Relaxed structures from a DFT study of Ge on N's site at the I1 stacking fault on (0001) in InN (P63mc)

They can include metastable forms and reference structures, such as a clean host or a free molecule. Learned potentials proposed many of the starting structures, and made any amorphous part.

A guest at one site (GeIn108N107, charge -1), relaxed in r2SCAN:
216
Lattice="10.6427 -6.1446 0 0 12.2892 0 -1.7738 1.0241 25.7689" pbc="T T T"
N 5.322 -3.069 2.15
N 7.093 0.003 2.144
N 8.869 3.073 2.15
N 7.096 6.147 2.148
N 1.774 9.218 2.147
N 8.87 -3.073 2.156
N 0 0.002 2.152
N 3.55 0.003 2.152
N 1.775 3.074 2.155
N 5.322 3.072 2.152
N 0.003 6.148 2.156
N 3.548 6.147 2.153
In 1.775 -1.025 2.835
In 5.325 -1.023 2.842
In 8.866 -1.02 2.833
In 0.001 2.049 2.846
In 3.549 2.05 2.846
In 7.098 2.048 2.842
In 1.775 5.122 2.846
In 5.325 5.123 2.835
In 8.867 5.121 2.84
In 0.001 8.199 2.842
In 3.548 8.198 2.84
In 7.092 8.193 2.841
N 5.327 -1.027 5.004
N 8.86 -1.019 4.994
N -0.004 2.047 5.013
N 3.55 2.047 5.013
N 7.101 2.045 5.004
N 1.773 5.124 5.013
N 5.328 5.125 4.995
N 8.861 5.117 5.003
N -0.001 8.202 5.004
N 3.547 8.201 5.003
N 7.087 8.189 5.004
N 1.773 11.258 4.995
In 5.32 -3.072 5.711
In 8.856 -3.065 5.684
In 3.547 -0.013 5.686
In 7.093 0.001 5.711
In 1.773 3.073 5.701
In 5.332 3.08 5.686
In 8.868 3.073 5.711
In 7.095 6.146 5.71
In -0.013 6.152 5.684
In 3.559 6.152 5.685
In 1.773 9.216 5.71
In -0.001 12.276 5.685
N 8.842 -3.059 7.841
N 3.544 -0.03 7.842
N 5.343 3.085 7.842
N -0.028 6.157 7.841
N 3.57 6.157 7.841
N -0.002 12.259 7.841
N 7.089 0 7.874
N 1.771 3.07 7.874
N 8.866 3.071 7.874
N 7.095 6.144 7.873
N 1.771 9.212 7.873
N 5.318 9.216 7.874
In -0.041 2.025 8.49
In 3.582 2.025 8.491
In 1.771 5.162 8.49
In 5.319 -1.027 8.577
In 8.864 -1.025 8.576
In 7.094 2.047 8.576
In 5.321 5.12 8.576
In 8.866 5.117 8.577
In -0.004 8.192 8.576
In 3.546 8.192 8.576
In 7.091 8.192 8.576
In 1.771 11.261 8.576
N -0.067 2.008 10.631
N 3.607 2.008 10.632
N 1.77 5.19 10.63
N 5.319 -1.028 10.738
N 8.867 -1.028 10.743
N 7.093 2.044 10.738
N 5.317 5.116 10.743
N 8.864 5.116 10.738
N -0.003 8.191 10.737
N 3.544 8.191 10.738
N 7.09 8.188 10.737
N 1.77 11.263 10.744
In 1.769 3.069 11.118
In 8.873 -3.079 11.448
In -0.003 0.005 11.449
In 3.543 0.005 11.449
In 7.089 -0.002 11.446
In 5.31 3.066 11.449
In 8.866 3.069 11.433
In 0.003 6.136 11.448
In 3.538 6.136 11.448
In 7.094 6.143 11.447
In 1.77 9.211 11.446
In 5.318 9.214 11.433
N 8.747 -3.068 13.621
N 3.595 -0.107 13.622
N 7.063 0.014 13.624
Ge 1.775 3.07 13.583
N 5.44 3.076 13.621
N 8.869 3.067 13.599
N -0.066 6.236 13.621
N 3.612 6.241 13.621
N 7.123 6.158 13.624
N 1.772 9.179 13.624
N 5.318 9.216 13.599
N -0.055 12.179 13.621
In 8.9 -5.105 14.326
In 7.024 -2.021 14.329
In 5.286 1.04 14.326
In 8.807 1.063 14.328
In 7.163 4.123 14.328
In 1.773 7.126 14.325
In 5.38 7.211 14.328
In -0.01 10.162 14.329
In 3.552 10.165 14.329
In 1.768 0.757 14.405
In -0.232 4.222 14.403
In 3.777 4.226 14.402
N 8.871 -5.122 16.505
N 7.08 -2.045 16.505
N 5.319 1.023 16.505
N 8.856 1.032 16.505
N 7.111 4.1 16.505
N 1.774 7.163 16.505
N 5.334 7.177 16.505
N -0.003 10.222 16.506
N 3.55 10.222 16.505
N 1.773 0.95 16.583
N -0.062 4.129 16.581
N 3.61 4.13 16.582
In 1.775 3.07 17.078
In 8.839 -3.083 17.219
In 3.57 -0.024 17.219
In 7.093 -0.001 17.192
In 5.351 3.062 17.219
In 8.869 3.069 17.207
In 7.097 6.144 17.192
In -0.008 6.172 17.218
In 3.556 6.172 17.218
In 1.774 9.211 17.192
In 5.321 9.215 17.206
In -0.023 12.264 17.22
N 1.775 3.072 19.295
N 5.323 -3.073 19.376
N 8.858 -3.079 19.387
N 3.562 -0.008 19.387
N 7.099 -0.001 19.366
N 5.336 3.065 19.387
N 8.871 3.071 19.376
N 7.095 6.143 19.366
N 0.001 6.158 19.386
N 3.55 6.159 19.386
N 1.775 9.218 19.366
N -0.011 12.28 19.387
In 1.775 1.035 20.012
In 0.012 4.09 20.013
In 3.539 4.09 20.012
In 7.094 -2.044 20.06
In 5.329 1.02 20.063
In 8.866 1.024 20.06
In 7.101 4.1 20.059
In 1.775 7.175 20.063
In 5.328 7.169 20.06
In 8.864 7.165 20.063
In 0.003 10.235 20.06
In 3.547 10.235 20.059
N 8.87 -5.119 22.23
N 3.549 -2.05 22.227
N 7.096 -2.044 22.228
N 1.776 1.029 22.194
N 5.326 1.024 22.23
N 8.869 1.025 22.228
N 0.005 4.096 22.195
N 3.546 4.096 22.194
N 7.099 4.1 22.227
N 1.776 7.171 22.229
N 5.326 7.17 22.228
N 0.003 10.24 22.228
In 5.324 -3.07 22.909
In 8.877 -3.067 22.896
In 0.009 0.005 22.895
In 3.543 0.004 22.893
In 7.097 0.002 22.914
In 1.776 3.074 22.889
In 5.318 3.078 22.893
In 8.871 3.073 22.908
In 0.002 6.139 22.896
In 3.55 6.139 22.895
In 7.099 6.147 22.912
In 1.776 9.216 22.911
N 5.324 -3.069 25.074
N 8.874 -3.068 25.067
N 0.004 0.004 25.066
N 3.546 0.003 25.063
N 7.098 0.002 25.079
N 1.775 3.075 25.06
N 5.321 3.077 25.063
N 8.871 3.074 25.074
N 0.002 6.144 25.067
N 3.549 6.144 25.066
N 7.098 6.147 25.076
N 1.776 9.218 25.076
In 5.32 1.028 25.748
In 3.55 -2.043 25.755
In 7.099 -2.048 25.758
In -1.77 1.028 25.754
In 1.777 1.029 25.754
In 0.004 4.097 25.757
In 3.548 4.097 25.754
In 7.095 4.097 25.755
In -1.769 7.17 25.759
In 1.775 7.168 25.754
In 5.322 7.17 25.753
In 0.002 10.245 25.753

A guest at one site (GeIn108N107, charge -1), relaxed in r2SCAN:
216
Lattice="10.6427 -6.1446 0 0 12.2892 0 -1.7738 1.0241 25.7689" pbc="T T T"
N 8.86 -3.067 2.142
N 3.547 -0.006 2.147
N 7.1 -0.004 2.131
N 1.769 3.075 2.148
N 5.325 3.074 2.147
N 8.876 3.077 2.142
N -0.009 6.149 2.142
N 7.103 6.149 2.142
N 3.547 6.152 2.132
N 1.774 9.207 2.142
N 5.32 9.208 2.142
N -0.007 12.285 2.132
In 7.094 -4.096 2.849
In 5.332 -1.032 2.822
In 8.867 -1.024 2.849
In -0.014 2.042 2.821
In 3.547 2.048 2.829
In 7.107 2.042 2.822
In 1.772 5.135 2.821
In 5.321 5.134 2.821
In 8.869 5.121 2.85
In -0.001 8.193 2.849
In 3.547 8.192 2.85
In 1.761 11.257 2.821
N 5.343 -1.039 4.978
N 8.865 -1.023 5.014
N -0.026 2.035 4.977
N 3.546 2.048 4.998
N 7.119 2.035 4.978
N 1.771 5.148 4.977
N 5.321 5.148 4.977
N 8.87 5.121 5.014
N -0.001 8.192 5.011
N 3.546 8.19 5.014
N 7.094 8.192 5.011
N 1.749 11.25 4.977
In 3.546 -0.038 5.622
In 1.739 3.091 5.621
In 5.353 3.091 5.621
In 8.865 -3.072 5.712
In 0.003 0.002 5.716
In 7.089 0.002 5.717
In 8.87 3.073 5.713
In -0.003 6.145 5.712
In 3.546 6.139 5.716
In 7.096 6.145 5.712
In 1.772 9.214 5.712
In 5.32 9.214 5.713
N 3.546 -0.064 7.759
N 1.716 3.103 7.758
N 5.376 3.104 7.758
N 8.862 -3.066 7.874
N 0.019 0.011 7.886
N 7.073 0.011 7.887
N 8.872 3.079 7.875
N -0.01 6.144 7.875
N 3.546 6.12 7.886
N 7.102 6.145 7.875
N 1.776 9.208 7.875
N 5.315 9.209 7.875
In 3.546 2.049 8.279
In 1.796 -1.026 8.583
In 5.296 -1.025 8.583
In 8.852 -1.016 8.574
In 0.009 2.068 8.582
In 7.083 2.069 8.583
In 1.76 5.099 8.582
In 5.333 5.1 8.583
In 8.883 5.128 8.574
In -0.001 8.192 8.569
In 3.546 8.174 8.574
In 7.093 8.192 8.569
N 7.093 -4.095 10.731
N 8.827 -1.001 10.743
N 8.909 5.143 10.743
N 3.547 8.144 10.743
N 0 8.19 10.731
N 5.355 -1.134 10.751
Ge 3.549 2.048 10.751
N -0.118 2.071 10.75
N 7.212 2.071 10.751
N 1.696 5.204 10.751
N 5.4 5.209 10.751
N 1.735 11.151 10.751
In 0.044 0.025 11.431
In 7.048 0.026 11.431
In 3.547 6.091 11.431
In 8.796 -3.031 11.452
In 8.94 3.112 11.452
In -0.071 6.182 11.452
In 7.166 6.186 11.452
In 1.773 9.133 11.452
In 5.318 9.136 11.452
In 3.543 -0.266 11.567
In 1.541 3.2 11.565
In 5.551 3.205 11.565
N 8.843 -3.052 13.636
N 0.014 0.008 13.618
N 7.08 0.008 13.618
N 8.895 3.092 13.636
N 3.547 6.127 13.618
N -0.031 6.155 13.635
N 7.126 6.156 13.636
N 1.778 9.184 13.636
N 5.316 9.184 13.636
N 3.547 -0.081 13.748
N 1.704 3.111 13.746
N 5.391 3.112 13.747
In 8.892 -5.1 14.322
In 7.065 -2.039 14.322
In 1.784 1.03 14.321
In 5.31 1.03 14.32
In 8.846 1.045 14.322
In 3.548 4.083 14.32
In 1.766 7.137 14.322
In 5.328 7.137 14.322
In 0.03 10.25 14.322
In -0.063 4.132 14.389
In 7.158 4.132 14.389
In 3.547 10.167 14.39
N 8.876 -5.113 16.497
N 7.086 -2.046 16.497
N 1.774 1.024 16.502
N 5.321 1.024 16.501
N 8.862 1.031 16.497
N -0.023 4.109 16.548
N 3.547 4.096 16.501
N 7.118 4.11 16.549
N 1.771 7.158 16.497
N 5.324 7.158 16.497
N 0.01 10.243 16.498
N 3.547 10.214 16.549
In 8.853 -3.071 17.199
In 0.005 0.003 17.185
In 3.548 -0.005 17.171
In 7.09 0.003 17.184
In 1.77 3.075 17.172
In 5.326 3.075 17.17
In 8.886 3.073 17.198
In 3.548 6.138 17.184
In -0.009 6.158 17.199
In 7.105 6.158 17.199
In 1.766 9.201 17.199
In 5.329 9.202 17.198
N 3.547 -0.001 19.347
N 1.773 3.073 19.349
N 5.322 3.073 19.347
N 8.864 -3.073 19.366
N 0 0 19.356
N 7.096 0 19.355
N 8.875 3.071 19.365
N -0.001 6.15 19.366
N 3.548 6.145 19.355
N 7.098 6.151 19.366
N 1.77 9.212 19.366
N 5.326 9.212 19.365
In 8.873 -5.12 20.049
In 3.548 -2.047 20.031
In 7.094 -2.046 20.046
In 1.777 1.026 20.032
In 5.319 1.026 20.031
In 8.867 1.024 20.046
In 0.001 4.096 20.034
In 3.548 4.094 20.032
In 7.095 4.096 20.031
In 1.775 7.165 20.049
In 5.32 7.166 20.046
In 0.002 10.244 20.047
N 8.871 -5.12 22.215
N 3.548 -2.047 22.201
N 7.095 -2.048 22.212
N 1.774 1.025 22.203
N 5.32 1.025 22.202
N 8.868 1.025 22.212
N 0.001 4.096 22.205
N 3.547 4.096 22.203
N 7.095 4.096 22.201
N 1.775 7.167 22.215
N 5.32 7.168 22.212
N 0 10.243 22.212
In 5.32 -3.072 22.892
In 8.87 -3.07 22.895
In 0.004 0.001 22.897
In 3.547 0 22.89
In 7.093 0.002 22.891
In 1.774 3.072 22.892
In 5.322 3.073 22.89
In 8.868 3.074 22.892
In -0.001 6.143 22.895
In 3.549 6.141 22.897
In 7.095 6.143 22.89
In 1.776 9.218 22.89
N 5.32 -3.072 25.056
N 8.867 -3.07 25.061
N 0.001 -0.002 25.062
N 3.547 -0.002 25.057
N 7.095 0 25.054
N 1.774 3.072 25.06
N 5.323 3.074 25.057
N 8.868 3.073 25.056
N -0.003 6.145 25.061
N 3.55 6.144 25.062
N 7.094 6.143 25.053
N 1.774 9.219 25.053
In 7.091 -2.045 25.748
In 1.775 1.023 25.75
In 5.323 1.023 25.74
In 8.864 1.026 25.748
In 3.549 4.096 25.75
In 7.098 4.099 25.749
In 1.773 7.172 25.741
In 5.325 7.171 25.748
In 8.866 7.167 25.741
In 0 10.237 25.748
In 3.547 10.238 25.749
In -0.001 4.097 25.751

A guest at one site (GeIn108N107, charge -1), relaxed in r2SCAN:
216
Lattice="10.6427 -6.1446 0 0 12.2892 0 -1.7738 1.0241 25.7689" pbc="T T T"
In 8.87 -3.074 0.006
In 8.869 3.072 0.006
In 0.001 6.144 0.002
In 3.548 6.145 0.006
In 7.096 6.144 0.002
N 5.323 -3.07 2.156
N 8.87 -3.073 2.17
N 3.549 -0.001 2.154
N 7.094 -0.003 2.156
N 1.776 3.072 2.16
N 5.319 3.071 2.156
N 8.869 3.072 2.17
N 0.001 6.144 2.167
N 3.548 6.144 2.17
N 7.096 6.143 2.167
N 1.774 9.219 2.156
N 0.002 12.287 2.16
In 7.093 -4.096 2.847
In 1.776 -1.025 2.847
In 5.322 -1.025 2.847
In 8.867 -1.023 2.847
In 0.003 2.046 2.846
In 3.549 2.046 2.847
In 7.093 2.046 2.842
In 5.322 5.117 2.847
In 0.003 8.194 2.847
In 3.548 8.196 2.842
In 1.774 5.119 2.852
In 8.87 5.121 2.852
N 7.095 -4.097 5.01
N 5.325 -1.026 5.014
N 8.869 -1.023 5.01
N 0 2.048 5.014
N 3.55 2.048 5.013
N 7.095 2.046 5.007
N 1.774 5.124 5.018
N 5.322 5.119 5.01
N 8.866 5.118 5.018
N 0.001 8.193 5.01
N 3.549 8.194 5.007
N 1.775 11.263 5.013
In 8.865 -3.07 5.7
In 3.551 -0.002 5.699
In 7.099 0.002 5.703
In 1.775 3.074 5.699
In 5.326 3.074 5.702
In 8.868 3.066 5.701
In -0.004 6.147 5.703
In 3.552 6.148 5.701
In 7.091 6.146 5.703
In 1.775 9.212 5.702
In 5.322 9.212 5.703
In -0.001 12.287 5.699
N 8.861 -3.068 7.863
N 3.555 -0.004 7.862
N 7.106 0.003 7.864
N 1.775 3.079 7.863
N 5.331 3.077 7.864
N 8.867 3.06 7.863
N 7.085 6.148 7.864
N -0.008 6.152 7.864
N 3.557 6.152 7.863
N 1.774 9.206 7.864
N 5.324 9.206 7.864
N -0.006 12.285 7.863
In 5.338 -1.034 8.54
In -0.006 2.052 8.539
In 3.555 2.052 8.54
In 1.775 5.139 8.538
In 8.853 5.11 8.538
In 1.774 11.257 8.54
In 7.097 -4.099 8.575
In 8.872 -1.025 8.575
In 7.094 2.045 8.576
In 5.319 5.12 8.575
In -0.001 8.195 8.575
In 3.549 8.195 8.576
N 5.358 -1.045 10.691
N 8.88 -1.029 10.74
N 7.087 2.041 10.74
N -0.004 2.05 10.696
N 3.552 2.05 10.696
N 5.311 5.116 10.74
N 8.833 5.099 10.69
N 1.774 5.163 10.69
N -0.001 8.204 10.74
N 3.55 8.204 10.74
N 7.105 8.186 10.74
N 1.774 11.26 10.697
In 3.579 -0.018 11.34
In 1.774 3.109 11.339
In -0.032 12.271 11.339
In 5.332 -3.072 11.44
In 8.881 -3.079 11.447
In 7.101 -0.009 11.44
In 5.31 3.065 11.447
In 8.859 3.072 11.44
In 7.09 6.135 11.44
In 0.006 6.153 11.44
In 3.543 6.153 11.44
In 1.774 9.23 11.447
N 3.602 -0.031 13.482
N 1.774 3.136 13.481
N -0.055 12.257 13.481
N 5.334 -3.07 13.609
N 8.889 -3.084 13.622
N 7.1 -0.012 13.609
N 5.301 3.06 13.622
N 8.856 3.074 13.608
N 7.09 6.132 13.608
N 0.009 6.154 13.608
N 3.54 6.155 13.608
N 1.774 9.24 13.622
In 1.773 1.025 14.011
In 7.113 -2.059 14.322
In 3.56 -2.027 14.317
In 5.31 1.003 14.317
In 8.869 1.024 14.303
In 0.024 4.097 14.317
In 3.524 4.097 14.317
In 7.077 4.086 14.322
In 8.88 7.147 14.317
In 1.774 7.189 14.322
In 5.322 7.169 14.303
In -0.013 10.261 14.317
N 7.134 -2.071 16.493
Ge 1.772 1.022 16.474
N 5.439 1.004 16.485
N 8.87 1.022 16.465
N 7.057 4.074 16.493
N -0.039 4.204 16.485
N 3.59 4.208 16.485
N 8.751 7.149 16.485
N 1.774 7.213 16.493
N 5.32 7.17 16.465
N -0.076 10.148 16.485
N 3.621 10.153 16.486
In 8.915 -3.1 17.176
In 7.167 -0.035 17.189
In 5.277 3.046 17.176
In 8.804 3.027 17.189
In 7.024 6.11 17.189
In -0.004 6.221 17.189
In 3.554 6.223 17.189
In 5.386 9.174 17.189
In 1.773 9.269 17.176
In 3.779 -0.13 17.287
In 1.778 3.337 17.285
In -0.23 12.156 17.285
N 8.874 -3.076 19.359
N 7.111 -0.007 19.367
N 5.317 3.069 19.359
N 8.856 3.061 19.366
N 7.079 6.138 19.366
N -0.002 6.16 19.366
N 3.55 6.16 19.367
N 1.774 9.222 19.359
N 5.335 9.206 19.366
N 3.611 -0.036 19.46
N 1.774 3.144 19.458
N -0.063 12.252 19.46
In 1.773 1.023 19.951
In 7.1 -2.052 20.051
In 5.355 1.034 20.085
In 8.869 1.023 20.067
In -0.025 4.119 20.084
In 3.573 4.119 20.084
In 7.091 4.093 20.05
In 1.774 7.174 20.05
In 5.321 7.168 20.067
In 8.835 7.178 20.084
In -0.008 10.206 20.084
In 3.556 10.206 20.084
N 7.095 -2.049 22.225
N 1.774 1.024 22.164
N 8.869 1.023 22.237
N 7.096 4.096 22.225
N 1.774 7.167 22.225
N 5.322 7.168 22.237
N 5.336 1.031 22.251
N -0.013 4.104 22.251
N 3.561 4.104 22.251
N 8.855 7.176 22.251
N -0.001 10.224 22.252
N 3.549 10.224 22.251
In 5.329 -3.074 22.922
In 8.863 -3.069 22.928
In 0.009 0.005 22.876
In 3.539 0.005 22.875
In 7.1 -0.006 22.922
In 1.774 3.061 22.876
In 5.329 3.076 22.927
In 8.862 3.07 22.922
In 7.091 6.139 22.922
In 0.003 6.15 22.922
In 3.546 6.151 22.922
In 1.774 9.208 22.927
N 5.326 -3.074 25.089
N 8.868 -3.072 25.094
N 0.003 0.001 25.057
N 3.545 0.001 25.056
N 7.098 -0.004 25.089
N 1.774 3.069 25.058
N 5.324 3.073 25.093
N 8.866 3.071 25.089
N 0.002 6.147 25.089
N 3.547 6.147 25.089
N 7.094 6.141 25.089
N 1.774 9.214 25.093
In 3.549 -2.042 25.755
In 1.774 1.023 25.751
In 5.316 1.019 25.755
In 0.007 4.093 25.759
In 3.541 4.093 25.756
In -0.001 10.247 25.756
In -1.768 13.308 25.759

A guest at one site (GeIn108N107, charge -1), relaxed in r2SCAN:
216
Lattice="10.6427 -6.1446 0 0 12.2892 0 -1.7738 1.0241 25.7689" pbc="T T T"
N 8.842 -3.058 2.114
N 3.549 -0.029 2.116
N 1.773 3.072 2.137
N 5.348 3.086 2.115
N -0.026 6.161 2.114
N 3.573 6.161 2.115
N -0.002 12.259 2.115
N 5.321 -3.072 2.151
N 7.096 -0.001 2.152
N 8.869 3.072 2.151
N 7.094 6.144 2.151
N 1.774 9.218 2.151
In -0.036 2.028 2.754
In 3.583 2.028 2.756
In 1.774 5.162 2.754
In 1.773 -1.02 2.854
In 5.324 -1.025 2.853
In 8.872 -1.026 2.854
In 7.097 2.047 2.853
In 5.318 5.119 2.854
In 8.866 5.119 2.853
In 0 8.196 2.852
In 3.547 8.196 2.852
In 7.093 8.191 2.852
N -0.06 2.014 4.89
N 3.605 2.015 4.892
N 1.774 5.189 4.89
N 1.774 -1.004 5.024
N 5.33 -1.023 5.015
N 8.886 -1.034 5.023
N 7.099 2.04 5.015
N 5.304 5.111 5.023
N 8.859 5.121 5.015
N 0.005 8.201 5.015
N 3.542 8.201 5.015
N 7.09 8.185 5.015
In 1.772 3.073 5.393
In 5.321 -3.072 5.706
In 8.88 -3.091 5.72
In -0.011 0.019 5.72
In 3.558 0.02 5.72
In 7.11 -0.008 5.72
In 5.31 3.054 5.72
In 8.869 3.072 5.706
In 0.022 6.144 5.719
In 3.526 6.145 5.719
In 7.081 6.137 5.72
In 1.774 9.234 5.72
N 5.32 -3.07 7.867
N 8.751 -3.09 7.887
N 3.62 -0.088 7.887
N 7.133 -0.022 7.892
Ge 1.772 3.071 7.86
N 5.44 3.055 7.887
N 8.87 3.07 7.867
N 7.058 6.123 7.892
N -0.04 6.251 7.887
N 3.592 6.256 7.886
N 1.774 9.26 7.892
N -0.075 12.196 7.887
In 5.385 -1.066 8.59
In 8.913 -1.05 8.579
In 1.773 -0.973 8.579
In 7.166 2.014 8.591
In 5.279 5.096 8.579
In 8.804 5.075 8.59
In 7.024 8.159 8.59
In -0.004 8.269 8.59
In 3.554 8.272 8.59
In -0.228 1.916 8.681
In 3.777 1.921 8.683
In 1.778 5.383 8.681
N 1.774 -1.016 10.762
N 5.335 -1.035 10.767
N 8.876 -1.028 10.762
N 7.112 2.041 10.767
N 5.315 5.117 10.762
N 8.855 5.109 10.767
N -0.002 8.209 10.766
N 3.55 8.21 10.767
N 7.079 8.186 10.767
N -0.062 2.012 10.853
N 3.61 2.013 10.853
N 1.775 5.191 10.851
In 1.773 3.071 11.357
In 5.322 -3.072 11.472
In 8.837 -3.066 11.487
In 3.557 -0.031 11.487
In 7.102 -0.004 11.453
In 5.354 3.079 11.488
In 8.87 3.072 11.472
In 7.09 6.141 11.453
In -0.021 6.168 11.486
In 3.57 6.168 11.487
In 1.774 9.224 11.453
In -0.01 12.258 11.487
N 5.322 -3.073 13.648
N 7.092 0.002 13.634
N 1.774 3.072 13.579
N 8.869 3.071 13.648
N 7.099 6.147 13.634
N 1.774 9.212 13.634
N 8.855 -3.065 13.661
N 3.548 -0.016 13.661
N 5.335 3.08 13.661
N -0.013 6.152 13.66
N 3.561 6.152 13.66
N 0 12.273 13.661
In 8.872 -5.119 14.326
In 7.088 -2.039 14.341
In 1.774 1.037 14.307
In 5.319 1.025 14.326
In 8.857 1.025 14.341
In 0.011 4.09 14.308
In 3.536 4.09 14.307
In 7.103 4.106 14.34
In 1.774 7.165 14.326
In 5.333 7.17 14.341
In 0.004 10.229 14.341
In 3.543 10.229 14.34
N 8.87 -5.12 16.496
N 7.093 -2.045 16.508
N 1.773 1.028 16.483
N 5.321 1.024 16.496
N 8.864 1.024 16.507
N 0.003 4.094 16.483
N 3.543 4.094 16.483
N 7.098 4.1 16.507
N 1.773 7.167 16.496
N 5.326 7.169 16.508
N 0.002 10.236 16.508
N 3.546 10.236 16.506
In 5.322 -3.072 17.188
In 8.873 -3.07 17.174
In 0.004 0.002 17.173
In 3.543 0.002 17.171
In 7.091 0.002 17.189
In 1.773 3.072 17.177
In 5.318 3.075 17.171
In 8.869 3.071 17.188
In 0 6.14 17.174
In 3.547 6.14 17.173
In 7.1 6.147 17.187
In 1.774 9.211 17.187
N 8.871 -3.071 19.344
N 0.001 0.001 19.343
N 3.545 0 19.34
N 1.773 3.072 19.345
N 5.32 3.074 19.34
N 0 6.142 19.344
N 3.547 6.142 19.343
N 5.322 -3.072 19.352
N 7.095 0 19.355
N 8.868 3.071 19.352
N 7.097 6.145 19.352
N 1.774 9.214 19.352
In 8.871 -5.119 20.033
In 7.097 -2.05 20.035
In 3.547 -2.046 20.031
In 1.775 1.024 20.032
In 5.317 1.026 20.027
In 8.871 1.023 20.035
In 0 4.096 20.035
In 3.548 4.095 20.032
In 7.093 4.095 20.031
In 1.773 7.166 20.033
In 5.32 7.168 20.029
In 0 10.242 20.029
N 7.094 -2.05 22.2
N 3.547 -2.047 22.195
N 1.776 1.023 22.198
N 5.318 1.026 22.19
N 8.87 1.026 22.2
N 0 4.096 22.202
N 3.549 4.095 22.198
N 7.094 4.096 22.195
N 1.773 7.17 22.199
N 5.322 7.169 22.192
N 8.867 7.168 22.199
N 0 10.24 22.192
In 8.868 -3.073 22.89
In 3.551 -0.002 22.888
In 7.091 0.002 22.878
In 1.775 3.071 22.889
In 5.324 3.07 22.888
In 8.869 3.077 22.886
In 0 6.146 22.89
In 3.55 6.146 22.88
In 7.091 6.143 22.886
In 1.773 9.221 22.886
In 5.317 9.214 22.886
In 0 12.286 22.88
N 3.556 -0.004 25.049
N 7.088 0.004 25.038
N 5.329 3.067 25.049
N 8.869 3.082 25.048
N 3.554 6.148 25.039
N 7.086 6.14 25.048
N 1.773 9.227 25.048
N 5.313 9.212 25.048
N 0 12.281 25.039
N 8.864 -3.075 25.056
N 1.779 3.069 25.055
N 0 6.15 25.056
In 7.081 -2.041 25.727
In 1.774 1.009 25.729
In 8.856 1.033 25.728
In 0 4.096 25.737
In 3.561 4.103 25.729
In 1.786 7.177 25.728
In 8.868 7.153 25.728
In 3.547 -2.048 25.757
In 5.321 1.024 25.757
In 7.095 4.097 25.757
In 5.321 7.169 25.756
In 0 10.241 25.756
